Relaxed structures from a DFT study of Al at the Σ7 (321)[-111] symmetric tilt grain boundary in fcc Cu

They can include metastable forms and reference structures, such as a clean host or a free molecule. Learned potentials proposed many of the starting structures, and made any amorphous part.

A periodic cell (AlCu199), relaxed in r2SCAN with the first 32 atoms held:
200
Lattice="8.2576 -3.8621 0 8.2576 7.7243 0 0 0 24.3917" pbc="T T T"
Cu 5.228 -0.902 0.662
Cu 3.164 2.96 0.662
Cu 9.357 2.96 0.662
Cu 7.293 6.822 0.662
Cu 3.298 0.558 1.048
Cu 9.491 0.558 1.048
Cu 7.427 4.42 1.048
Cu 13.62 4.42 1.048
Cu 9.492 -2.159 1.667
Cu 7.427 1.703 1.667
Cu 13.621 1.704 1.667
Cu 11.556 5.566 1.667
Cu 7.43 -0.774 1.836
Cu 5.365 3.088 1.836
Cu 11.559 3.088 1.836
Cu 9.494 6.95 1.836
Cu 4.968 -0.919 22.712
Cu 11.162 -0.919 22.712
Cu 9.097 2.943 22.712
Cu 15.29 2.943 22.712
Cu 6.919 -2.384 23.582
Cu 4.854 1.478 23.582
Cu 11.048 1.478 23.582
Cu 8.983 5.34 23.582
Cu 0.879 0.191 23.867
Cu 7.073 0.191 23.867
Cu 5.008 4.053 23.867
Cu 11.202 4.053 23.867
Cu 2.865 -1.233 23.986
Cu 9.059 -1.233 23.986
Cu 6.994 2.629 23.986
Cu 13.188 2.629 23.986
Cu 7.429 -3.179 2.497
Cu 5.365 0.683 2.496
Cu 11.558 0.683 2.498
Cu 9.494 4.545 2.496
Cu 5.384 -1.781 3.005
Cu 3.319 2.082 3.006
Cu 9.513 2.081 3.006
Cu 7.448 5.943 3.005
Cu 3.284 -0.413 3.413
Cu 9.477 -0.414 3.414
Cu 7.413 3.449 3.412
Cu 13.606 3.448 3.414
Cu 1.232 0.918 3.947
Cu 7.427 0.918 3.946
Cu 5.362 4.78 3.947
Cu 11.555 4.779 3.946
Cu 7.435 -1.532 4.377
Cu 5.371 2.33 4.376
Cu 11.564 2.329 4.379
Cu 9.499 6.192 4.376
Cu 5.353 -0.143 4.884
Cu 11.547 -0.143 4.888
Cu 9.482 3.72 4.885
Cu 15.674 3.717 4.886
Cu 3.294 1.23 5.366
Cu 9.489 1.229 5.367
Cu 7.424 5.091 5.366
Cu 13.617 5.091 5.365
Cu 3.29 -1.256 5.809
Cu 9.484 -1.256 5.812
Cu 7.42 2.607 5.808
Cu 13.612 2.605 5.812
Cu 1.228 0.109 6.311
Cu 7.421 0.11 6.31
Cu 5.357 3.971 6.314
Cu 11.551 3.973 6.313
Cu 7.414 -2.361 6.795
Cu 5.348 1.505 6.795
Cu 11.542 1.504 6.802
Cu 9.479 5.367 6.798
Cu 5.352 -0.964 7.256
Cu 3.289 2.9 7.264
Cu 9.484 2.902 7.257
Cu 7.417 6.761 7.26
Cu 3.288 0.392 7.747
Cu 13.612 4.254 7.75
Cu 9.483 0.392 7.752
Cu 7.419 4.255 7.75
Cu 9.475 -2.097 8.182
Cu 7.41 1.77 8.175
Cu 13.603 1.765 8.184
Cu 11.539 5.63 8.182
Cu 7.419 -0.732 8.698
Cu 5.356 3.137 8.713
Cu 11.55 3.141 8.712
Cu 9.48 7.002 8.71
Cu 7.388 -3.159 9.245
Cu 5.322 0.701 9.232
Cu 9.455 4.568 9.244
Cu 11.522 0.704 9.251
Cu 5.36 -1.763 9.593
Cu 3.299 2.096 9.596
Cu 9.494 2.101 9.588
Cu 7.426 5.96 9.592
Cu 3.27 -0.493 10.122
Cu 9.475 -0.501 10.126
Cu 7.411 3.364 10.13
Cu 13.601 3.362 10.125
Cu 1.2 0.923 10.514
Cu 7.401 0.911 10.491
Cu 5.34 4.782 10.517
Cu 11.529 4.79 10.513
Cu 7.516 -1.476 11.397
Cu 5.456 2.385 11.395
Cu 11.654 2.393 11.397
Cu 9.584 6.252 11.395
Cu 5.276 -0.192 11.663
Cu 11.501 -0.186 11.675
Cu 9.435 3.682 11.668
Cu 15.62 3.679 11.67
Cu 3.293 1.24 11.787
Cu 9.511 1.237 11.779
Cu 7.441 5.107 11.782
Cu 13.626 5.092 11.781
Cu 0.966 0.883 12.862
Al 7.154 0.904 12.855
Cu 13.354 0.906 12.859
Cu 11.292 4.756 12.861
Cu 2.908 -0.564 13.242
Cu 9.118 -0.576 13.229
Cu 13.234 3.305 13.248
Cu 7.042 3.337 13.266
Cu 4.974 -1.708 13.865
Cu 2.912 2.15 13.874
Cu 9.114 2.179 13.866
Cu 7.038 6.022 13.868
Cu 7.034 -3.093 14.041
Cu 11.162 0.774 14.036
Cu 9.104 4.647 14.042
Cu 4.954 0.761 14.06
Cu 7.033 -0.695 14.715
Cu 4.965 3.184 14.703
Cu 11.173 3.184 14.707
Cu 9.099 7.04 14.708
Cu 9.076 -2.086 15.207
Cu 7.009 1.787 15.215
Cu 13.21 1.782 15.209
Cu 11.145 5.644 15.21
Cu 2.912 0.41 15.624
Cu 9.111 0.414 15.606
Cu 7.05 4.283 15.629
Cu 13.247 4.279 15.619
Cu 11.159 -0.918 16.149
Cu 4.966 -0.921 16.156
Cu 9.099 2.949 16.153
Cu 15.293 2.943 16.152
Cu 7.024 -2.335 16.591
Cu 4.953 1.533 16.587
Cu 11.151 1.532 16.576
Cu 9.091 5.397 16.587
Cu 0.844 0.144 17.096
Cu 7.036 0.146 17.096
Cu 4.973 4.006 17.092
Cu 11.169 4.008 17.092
Cu 2.902 -1.227 17.575
Cu 9.093 -1.226 17.567
Cu 7.03 2.636 17.576
Cu 13.224 2.635 17.569
Cu 2.902 1.258 18.017
Cu 9.097 1.258 18.009
Cu 7.034 5.121 18.019
Cu 13.227 5.119 18.018
Cu 4.963 -0.108 18.521
Cu 11.156 -0.107 18.513
Cu 9.094 3.755 18.519
Cu 15.286 3.752 18.52
Cu 7.035 -1.502 19.004
Cu 4.97 2.36 19.004
Cu 11.163 2.359 18.999
Cu 9.1 6.223 19.006
Cu 9.093 -2.896 19.465
Cu 7.03 0.965 19.467
Cu 13.223 0.965 19.464
Cu 11.159 4.827 19.466
Cu 2.897 -0.388 19.957
Cu 9.092 -0.389 19.952
Cu 7.027 3.473 19.957
Cu 13.22 3.472 19.955
Cu 4.97 -1.765 20.386
Cu 2.905 2.099 20.385
Cu 9.099 2.098 20.383
Cu 7.034 5.959 20.387
Cu 7.023 -3.135 20.915
Cu 4.958 0.728 20.915
Cu 11.152 0.727 20.912
Cu 9.088 4.589 20.915
Cu 7.05 -0.7 21.449
Cu 4.985 3.162 21.449
Cu 11.178 3.162 21.448
Cu 9.114 7.025 21.45
Cu 9.079 -2.093 21.795
Cu 7.014 1.768 21.797
Cu 13.207 1.769 21.795
Cu 11.143 5.631 21.796
Cu 2.901 0.501 22.331
Cu 9.095 0.501 22.329
Cu 7.03 4.363 22.332
Cu 13.223 4.363 22.331

A periodic cell (AlCu199), relaxed in r2SCAN with the first 32 atoms held:
200
Lattice="8.2576 -3.8621 0 8.2576 7.7243 0 0 0 24.3917" pbc="T T T"
Cu 5.228 -0.902 0.662
Cu 3.164 2.96 0.662
Cu 9.357 2.96 0.662
Cu 7.293 6.822 0.662
Cu 3.298 0.558 1.048
Cu 9.491 0.558 1.048
Cu 7.427 4.42 1.048
Cu 13.62 4.42 1.048
Cu 9.492 -2.159 1.667
Cu 7.427 1.703 1.667
Cu 13.621 1.704 1.667
Cu 11.556 5.566 1.667
Cu 7.43 -0.774 1.836
Cu 5.365 3.088 1.836
Cu 11.559 3.088 1.836
Cu 9.494 6.95 1.836
Cu 4.968 -0.919 22.712
Cu 11.162 -0.919 22.712
Cu 9.097 2.943 22.712
Cu 15.29 2.943 22.712
Cu 6.919 -2.384 23.582
Cu 4.854 1.478 23.582
Cu 11.048 1.478 23.582
Cu 8.983 5.34 23.582
Cu 0.879 0.191 23.867
Cu 7.073 0.191 23.867
Cu 5.008 4.053 23.867
Cu 11.202 4.053 23.867
Cu 2.865 -1.233 23.986
Cu 9.059 -1.233 23.986
Cu 6.994 2.629 23.986
Cu 13.188 2.629 23.986
Cu 7.429 -3.18 2.498
Cu 5.364 0.684 2.497
Cu 11.558 0.683 2.498
Cu 9.493 4.545 2.497
Cu 5.384 -1.78 3.006
Cu 3.318 2.083 3.007
Cu 9.512 2.082 3.006
Cu 7.448 5.943 3.008
Cu 3.283 -0.413 3.413
Cu 9.477 -0.413 3.413
Cu 7.412 3.449 3.417
Cu 13.607 3.449 3.415
Cu 1.232 0.918 3.947
Cu 7.425 0.919 3.947
Cu 5.362 4.781 3.949
Cu 11.555 4.781 3.945
Cu 7.436 -1.531 4.377
Cu 5.369 2.331 4.379
Cu 11.563 2.332 4.376
Cu 9.5 6.191 4.378
Cu 5.352 -0.142 4.886
Cu 11.546 -0.142 4.889
Cu 9.482 3.72 4.887
Cu 15.675 3.718 4.889
Cu 3.294 1.228 5.365
Cu 9.485 1.229 5.366
Cu 7.424 5.092 5.374
Cu 13.619 5.093 5.364
Cu 3.291 -1.256 5.809
Cu 9.483 -1.256 5.812
Cu 7.417 2.606 5.816
Cu 13.613 2.607 5.815
Cu 1.229 0.11 6.311
Cu 7.418 0.109 6.313
Cu 5.36 3.972 6.317
Cu 11.553 3.978 6.308
Cu 7.414 -2.358 6.798
Cu 5.347 1.502 6.801
Cu 11.538 1.511 6.798
Cu 9.48 5.368 6.802
Cu 5.353 -0.966 7.261
Cu 3.287 2.894 7.262
Cu 9.476 2.906 7.259
Cu 7.421 6.762 7.268
Cu 3.29 0.389 7.749
Cu 9.472 0.39 7.754
Cu 7.421 4.254 7.765
Cu 13.614 4.256 7.751
Cu 9.466 -2.102 8.186
Cu 7.401 1.765 8.187
Cu 13.609 1.768 8.192
Cu 11.538 5.633 8.185
Cu 7.41 -0.728 8.714
Cu 5.357 3.13 8.726
Cu 11.542 3.158 8.707
Cu 9.484 7.003 8.712
Cu 5.32 0.696 9.249
Cu 7.385 -3.157 9.255
Al 11.517 0.713 9.294
Cu 9.454 4.576 9.258
Cu 5.355 -1.769 9.599
Cu 3.288 2.077 9.601
Cu 9.471 2.112 9.59
Cu 7.433 5.965 9.609
Cu 3.275 -0.504 10.132
Cu 9.454 -0.521 10.146
Cu 7.407 3.363 10.147
Cu 13.596 3.363 10.135
Cu 1.198 0.907 10.525
Cu 7.393 0.915 10.517
Cu 5.365 4.784 10.542
Cu 11.527 4.784 10.524
Cu 7.513 -1.481 11.425
Cu 5.458 2.373 11.42
Cu 9.594 6.253 11.417
Cu 11.662 2.393 11.452
Cu 5.299 -0.192 11.676
Cu 11.503 -0.202 11.711
Cu 9.441 3.675 11.68
Cu 15.619 3.672 11.685
Cu 3.303 1.222 11.793
Cu 9.509 1.234 11.775
Cu 7.465 5.099 11.803
Cu 13.627 5.093 11.789
Cu 0.97 0.894 12.869
Cu 7.169 0.887 12.861
Cu 5.11 4.763 12.881
Cu 11.298 4.755 12.87
Cu 9.115 -0.561 13.243
Cu 7.044 3.294 13.241
Cu 2.913 -0.566 13.256
Cu 13.246 3.307 13.26
Cu 4.979 -1.707 13.87
Cu 2.912 2.149 13.874
Cu 9.108 2.15 13.862
Cu 7.045 6.019 13.877
Cu 7.037 -3.091 14.048
Cu 4.972 0.768 14.038
Cu 9.1 4.628 14.043
Cu 11.167 0.767 14.053
Cu 7.04 -0.687 14.702
Cu 4.973 3.173 14.703
Cu 11.167 3.173 14.702
Cu 9.104 7.038 14.707
Cu 9.081 -2.083 15.211
Cu 7.017 1.776 15.205
Cu 13.211 1.779 15.218
Cu 11.146 5.637 15.213
Cu 2.922 0.409 15.621
Cu 9.114 0.411 15.617
Cu 7.048 4.27 15.615
Cu 13.242 4.274 15.622
Cu 4.971 -0.92 16.15
Cu 9.099 2.94 16.145
Cu 11.163 -0.92 16.153
Cu 15.292 2.944 16.154
Cu 7.025 -2.331 16.583
Cu 4.962 1.529 16.581
Cu 11.153 1.53 16.584
Cu 9.088 5.391 16.581
Cu 0.847 0.142 17.092
Cu 7.04 0.142 17.09
Cu 4.975 4.002 17.092
Cu 11.168 4.002 17.092
Cu 2.903 -1.231 17.572
Cu 9.097 -1.23 17.572
Cu 7.033 2.631 17.568
Cu 13.225 2.633 17.575
Cu 2.907 1.255 18.015
Cu 9.099 1.255 18.014
Cu 7.035 5.116 18.014
Cu 13.228 5.117 18.016
Cu 4.966 -0.111 18.516
Cu 11.159 -0.11 18.517
Cu 9.094 3.751 18.514
Cu 15.288 3.753 18.517
Cu 7.037 -1.504 19.003
Cu 4.973 2.357 19.002
Cu 11.165 2.358 19.004
Cu 9.101 6.22 19.001
Cu 9.096 -2.899 19.465
Cu 7.032 0.963 19.464
Cu 13.225 0.962 19.465
Cu 11.16 4.824 19.464
Cu 2.9 -0.391 19.955
Cu 9.093 -0.391 19.955
Cu 7.029 3.471 19.953
Cu 13.221 3.471 19.956
Cu 4.971 -1.766 20.385
Cu 2.907 2.096 20.385
Cu 9.1 2.097 20.384
Cu 7.036 5.958 20.384
Cu 7.025 -3.136 20.913
Cu 4.96 0.726 20.913
Cu 11.153 0.726 20.913
Cu 9.088 4.588 20.911
Cu 7.05 -0.702 21.449
Cu 4.986 3.16 21.449
Cu 11.179 3.161 21.449
Cu 9.114 7.022 21.449
Cu 9.08 -2.095 21.796
Cu 7.015 1.768 21.795
Cu 13.208 1.767 21.796
Cu 11.143 5.63 21.795
Cu 2.902 0.5 22.33
Cu 9.095 0.501 22.33
Cu 7.03 4.362 22.329
Cu 13.224 4.363 22.331

A periodic cell (AlCu199), relaxed in r2SCAN with the first 32 atoms held:
200
Lattice="8.2576 -3.8621 0 8.2576 7.7243 0 0 0 24.3917" pbc="T T T"
Cu 5.228 -0.902 0.662
Cu 3.164 2.96 0.662
Cu 9.357 2.96 0.662
Cu 7.293 6.822 0.662
Cu 3.298 0.558 1.048
Cu 9.491 0.558 1.048
Cu 7.427 4.42 1.048
Cu 13.62 4.42 1.048
Cu 9.492 -2.159 1.667
Cu 7.427 1.703 1.667
Cu 13.621 1.704 1.667
Cu 11.556 5.566 1.667
Cu 7.43 -0.774 1.836
Cu 5.365 3.088 1.836
Cu 11.559 3.088 1.836
Cu 9.494 6.95 1.836
Cu 4.968 -0.919 22.712
Cu 11.162 -0.919 22.712
Cu 9.097 2.943 22.712
Cu 15.29 2.943 22.712
Cu 6.919 -2.384 23.582
Cu 4.854 1.478 23.582
Cu 11.048 1.478 23.582
Cu 8.983 5.34 23.582
Cu 0.879 0.191 23.867
Cu 7.073 0.191 23.867
Cu 5.008 4.053 23.867
Cu 11.202 4.053 23.867
Cu 2.865 -1.233 23.986
Cu 9.059 -1.233 23.986
Cu 6.994 2.629 23.986
Cu 13.188 2.629 23.986
Cu 7.43 -3.181 2.497
Cu 5.366 0.683 2.496
Cu 11.56 0.683 2.498
Cu 9.495 4.545 2.495
Cu 5.385 -1.781 3.005
Cu 3.321 2.082 3.007
Cu 9.515 2.081 3.005
Cu 7.45 5.942 3.006
Cu 3.286 -0.413 3.413
Cu 9.481 -0.414 3.414
Cu 7.416 3.448 3.414
Cu 13.609 3.447 3.414
Cu 1.236 0.916 3.947
Cu 7.43 0.917 3.945
Cu 5.366 4.778 3.948
Cu 11.559 4.778 3.944
Cu 7.439 -1.534 4.375
Cu 5.375 2.329 4.378
Cu 11.568 2.327 4.38
Cu 9.504 6.189 4.376
Cu 5.358 -0.144 4.885
Cu 11.552 -0.144 4.89
Cu 9.488 3.718 4.883
Cu 15.68 3.714 4.887
Cu 3.3 1.229 5.366
Cu 9.495 1.228 5.365
Cu 7.43 5.089 5.369
Cu 13.623 5.089 5.364
Cu 3.298 -1.259 5.807
Cu 9.491 -1.258 5.81
Cu 7.426 2.604 5.811
Cu 13.619 2.602 5.813
Cu 1.235 0.105 6.309
Cu 7.429 0.108 6.308
Cu 5.365 3.97 6.317
Cu 11.559 3.971 6.309
Cu 7.423 -2.363 6.792
Cu 5.357 1.504 6.798
Cu 11.55 1.502 6.804
Cu 9.487 5.363 6.798
Cu 5.362 -0.965 7.256
Cu 3.298 2.898 7.264
Cu 9.492 2.899 7.254
Cu 7.427 6.757 7.265
Cu 3.298 0.388 7.744
Cu 9.493 0.387 7.747
Cu 13.625 4.254 7.747
Cu 7.43 4.249 7.757
Cu 9.484 -2.104 8.178
Cu 7.417 1.762 8.181
Cu 13.615 1.762 8.187
Cu 11.552 5.628 8.179
Cu 7.428 -0.731 8.695
Cu 5.365 3.133 8.719
Cu 11.563 3.14 8.706
Cu 9.496 6.997 8.708
Cu 7.406 -3.16 9.244
Cu 5.33 0.696 9.237
Cu 9.471 4.565 9.244
Cu 11.534 0.699 9.256
Cu 5.376 -1.766 9.596
Cu 3.305 2.085 9.592
Cu 9.499 2.096 9.583
Cu 7.445 5.955 9.6
Cu 3.288 -0.501 10.123
Cu 9.476 -0.514 10.126
Cu 7.423 3.358 10.139
Cu 13.623 3.367 10.117
Cu 1.217 0.914 10.515
Cu 7.398 0.902 10.507
Cu 5.364 4.781 10.519
Cu 11.548 4.788 10.511
Cu 7.524 -1.482 11.399
Cu 5.464 2.368 11.38
Cu 11.692 2.402 11.391
Cu 9.599 6.254 11.396
Cu 5.298 -0.197 11.674
Cu 11.527 -0.203 11.67
Cu 9.456 3.686 11.671
Cu 15.632 3.674 11.671
Cu 3.313 1.227 11.788
Al 9.527 1.242 11.798
Cu 7.462 5.101 11.795
Cu 13.639 5.088 11.787
Cu 0.969 0.889 12.862
Cu 7.147 0.891 12.867
Cu 5.102 4.773 12.863
Cu 11.299 4.769 12.862
Cu 7.02 3.301 13.239
Cu 2.905 -0.559 13.253
Cu 9.081 -0.576 13.256
Cu 13.231 3.312 13.26
Cu 4.971 -1.701 13.866
Cu 2.898 2.151 13.868
Cu 9.073 2.169 13.892
Cu 7.033 6.027 13.868
Cu 7.032 -3.08 14.034
Cu 4.955 0.773 14.042
Cu 11.148 0.773 14.031
Cu 9.091 4.643 14.034
Cu 7.021 -0.681 14.718
Cu 4.955 3.182 14.696
Cu 11.152 3.184 14.704
Cu 9.093 7.043 14.707
Cu 9.068 -2.085 15.216
Cu 6.993 1.783 15.216
Cu 13.197 1.781 15.208
Cu 11.136 5.644 15.21
Cu 2.909 0.415 15.621
Cu 9.098 0.415 15.626
Cu 7.04 4.275 15.61
Cu 13.235 4.28 15.618
Cu 11.151 -0.915 16.146
Cu 15.283 2.947 16.148
Cu 4.958 -0.915 16.151
Cu 9.089 2.95 16.165
Cu 7.015 -2.329 16.587
Cu 4.945 1.536 16.583
Cu 11.142 1.535 16.576
Cu 9.08 5.396 16.581
Cu 0.836 0.144 17.095
Cu 7.028 0.146 17.099
Cu 4.965 4.007 17.087
Cu 11.161 4.01 17.092
Cu 2.894 -1.226 17.572
Cu 9.087 -1.227 17.573
Cu 7.022 2.636 17.573
Cu 13.216 2.636 17.569
Cu 2.896 1.259 18.015
Cu 9.09 1.258 18.019
Cu 7.027 5.12 18.011
Cu 13.22 5.122 18.015
Cu 4.957 -0.106 18.518
Cu 11.152 -0.106 18.514
Cu 9.088 3.757 18.521
Cu 15.28 3.754 18.516
Cu 7.03 -1.502 19.005
Cu 4.965 2.361 19.002
Cu 11.159 2.361 19
Cu 9.094 6.222 19.003
Cu 9.089 -2.897 19.466
Cu 7.024 0.966 19.468
Cu 13.219 0.966 19.462
Cu 11.155 4.829 19.465
Cu 2.893 -0.388 19.955
Cu 9.087 -0.389 19.956
Cu 7.023 3.474 19.954
Cu 13.216 3.474 19.954
Cu 4.966 -1.763 20.386
Cu 2.902 2.099 20.384
Cu 9.095 2.098 20.386
Cu 7.03 5.96 20.384
Cu 7.02 -3.135 20.914
Cu 4.955 0.728 20.915
Cu 11.15 0.728 20.913
Cu 9.085 4.59 20.916
Cu 7.047 -0.7 21.449
Cu 4.983 3.163 21.448
Cu 11.176 3.163 21.447
Cu 9.111 7.025 21.448
Cu 9.076 -2.094 21.796
Cu 7.012 1.769 21.797
Cu 13.205 1.769 21.794
Cu 11.141 5.631 21.796
Cu 2.899 0.501 22.331
Cu 9.093 0.501 22.331
Cu 7.028 4.363 22.33
Cu 13.222 4.363 22.33

A periodic cell (Cu200), relaxed in r2SCAN with the first 32 atoms held:
200
Lattice="8.2576 -3.8621 0 8.2576 7.7243 0 0 0 24.3917" pbc="T T T"
Cu 5.228 -0.902 0.662
Cu 3.164 2.96 0.662
Cu 9.357 2.96 0.662
Cu 7.293 6.822 0.662
Cu 3.298 0.558 1.048
Cu 9.491 0.558 1.048
Cu 7.427 4.42 1.048
Cu 13.62 4.42 1.048
Cu 9.492 -2.159 1.667
Cu 7.427 1.703 1.667
Cu 13.621 1.704 1.667
Cu 11.556 5.566 1.667
Cu 7.43 -0.774 1.836
Cu 5.365 3.088 1.836
Cu 11.559 3.088 1.836
Cu 9.494 6.95 1.836
Cu 4.968 -0.919 22.712
Cu 11.162 -0.919 22.712
Cu 9.097 2.943 22.712
Cu 15.29 2.943 22.712
Cu 6.919 -2.384 23.582
Cu 4.854 1.478 23.582
Cu 11.048 1.478 23.582
Cu 8.983 5.34 23.582
Cu 0.879 0.191 23.867
Cu 7.073 0.191 23.867
Cu 5.008 4.053 23.867
Cu 11.202 4.053 23.867
Cu 2.865 -1.233 23.986
Cu 9.059 -1.233 23.986
Cu 6.994 2.629 23.986
Cu 13.188 2.629 23.986
Cu 7.43 -3.18 2.5
Cu 5.366 0.682 2.5
Cu 11.559 0.683 2.5
Cu 9.495 4.545 2.5
Cu 5.385 -1.781 3.007
Cu 3.32 2.081 3.007
Cu 9.513 2.081 3.007
Cu 7.449 5.943 3.007
Cu 3.285 -0.414 3.416
Cu 9.479 -0.414 3.416
Cu 7.414 3.448 3.416
Cu 13.607 3.448 3.416
Cu 1.234 0.918 3.949
Cu 7.428 0.918 3.949
Cu 5.363 4.78 3.949
Cu 11.557 4.78 3.949
Cu 7.437 -1.532 4.38
Cu 5.372 2.33 4.38
Cu 11.565 2.33 4.38
Cu 9.501 6.192 4.38
Cu 5.355 -0.143 4.89
Cu 11.548 -0.143 4.89
Cu 9.484 3.719 4.89
Cu 15.677 3.719 4.89
Cu 3.297 1.23 5.37
Cu 9.491 1.229 5.37
Cu 7.426 5.092 5.37
Cu 13.619 5.092 5.37
Cu 3.293 -1.256 5.815
Cu 9.486 -1.256 5.815
Cu 7.421 2.606 5.815
Cu 13.615 2.606 5.815
Cu 1.231 0.111 6.317
Cu 7.424 0.111 6.317
Cu 5.36 3.973 6.317
Cu 11.553 3.973 6.317
Cu 7.417 -2.357 6.802
Cu 5.352 1.505 6.802
Cu 11.546 1.505 6.802
Cu 9.481 5.367 6.802
Cu 5.356 -0.962 7.265
Cu 3.292 2.9 7.265
Cu 9.485 2.9 7.265
Cu 7.421 6.762 7.265
Cu 3.293 0.393 7.755
Cu 9.486 0.393 7.755
Cu 7.422 4.255 7.755
Cu 13.615 4.255 7.756
Cu 9.478 -2.094 8.188
Cu 7.413 1.768 8.188
Cu 13.607 1.768 8.188
Cu 11.542 5.63 8.188
Cu 7.423 -0.723 8.716
Cu 5.358 3.139 8.716
Cu 11.551 3.139 8.716
Cu 9.487 7.001 8.716
Cu 7.395 -3.158 9.25
Cu 5.331 0.705 9.249
Cu 11.524 0.705 9.25
Cu 9.46 4.567 9.25
Cu 5.365 -1.764 9.599
Cu 3.301 2.098 9.599
Cu 9.494 2.098 9.599
Cu 7.429 5.96 9.599
Cu 3.283 -0.496 10.134
Cu 9.476 -0.496 10.134
Cu 7.412 3.366 10.134
Cu 13.605 3.366 10.134
Cu 1.214 0.924 10.518
Cu 7.407 0.924 10.518
Cu 5.343 4.786 10.518
Cu 11.536 4.786 10.518
Cu 7.522 -1.474 11.391
Cu 5.457 2.388 11.391
Cu 11.65 2.388 11.391
Cu 9.586 6.25 11.391
Cu 5.305 -0.185 11.673
Cu 11.498 -0.185 11.673
Cu 9.434 3.677 11.673
Cu 15.627 3.677 11.673
Cu 3.317 1.239 11.79
Cu 9.51 1.239 11.79
Cu 7.446 5.101 11.79
Cu 13.639 5.101 11.79
Cu 9.22 -2.96 12.86
Cu 7.156 0.903 12.86
Cu 13.348 0.902 12.86
Cu 11.284 4.764 12.86
Cu 2.897 -0.557 13.239
Cu 9.09 -0.557 13.24
Cu 7.026 3.305 13.24
Cu 13.219 3.305 13.239
Cu 4.959 -1.699 13.865
Cu 2.894 2.164 13.865
Cu 9.088 2.164 13.865
Cu 7.023 6.026 13.864
Cu 7.019 -3.085 14.033
Cu 4.955 0.777 14.033
Cu 11.148 0.777 14.033
Cu 9.084 4.639 14.033
Cu 7.02 -0.68 14.697
Cu 4.956 3.183 14.697
Cu 11.149 3.183 14.696
Cu 9.085 7.045 14.696
Cu 9.064 -2.078 15.204
Cu 7 1.784 15.204
Cu 13.193 1.784 15.203
Cu 11.129 5.646 15.204
Cu 2.906 0.417 15.61
Cu 9.099 0.417 15.611
Cu 7.035 4.279 15.611
Cu 13.228 4.279 15.61
Cu 4.956 -0.914 16.145
Cu 11.149 -0.914 16.145
Cu 9.085 2.948 16.145
Cu 15.278 2.948 16.145
Cu 7.011 -2.327 16.576
Cu 4.946 1.535 16.576
Cu 11.14 1.535 16.576
Cu 9.075 5.398 16.576
Cu 0.834 0.147 17.086
Cu 7.027 0.147 17.086
Cu 4.963 4.009 17.086
Cu 11.156 4.009 17.085
Cu 2.891 -1.225 17.565
Cu 9.084 -1.225 17.565
Cu 7.02 2.637 17.565
Cu 13.213 2.637 17.565
Cu 2.895 1.259 18.01
Cu 9.089 1.259 18.01
Cu 7.024 5.121 18.01
Cu 13.218 5.121 18.01
Cu 4.956 -0.106 18.512
Cu 11.149 -0.106 18.512
Cu 9.085 3.756 18.512
Cu 15.278 3.756 18.512
Cu 7.028 -1.501 18.998
Cu 4.963 2.361 18.998
Cu 11.157 2.361 18.998
Cu 9.092 6.224 18.998
Cu 9.088 -2.896 19.46
Cu 7.024 0.966 19.46
Cu 13.217 0.966 19.46
Cu 11.152 4.828 19.46
Cu 2.893 -0.388 19.951
Cu 9.086 -0.388 19.951
Cu 7.022 3.474 19.951
Cu 13.215 3.474 19.951
Cu 4.965 -1.764 20.382
Cu 2.901 2.099 20.382
Cu 9.094 2.099 20.382
Cu 7.03 5.961 20.382
Cu 7.02 -3.135 20.91
Cu 4.955 0.727 20.91
Cu 11.149 0.727 20.91
Cu 9.084 4.59 20.91
Cu 7.047 -0.7 21.446
Cu 4.982 3.162 21.446
Cu 11.175 3.162 21.445
Cu 9.111 7.025 21.446
Cu 9.076 -2.093 21.794
Cu 7.012 1.769 21.794
Cu 13.205 1.769 21.794
Cu 11.141 5.631 21.794
Cu 2.9 0.5 22.328
Cu 9.093 0.5 22.328
Cu 7.028 4.362 22.328
Cu 13.222 4.362 22.328
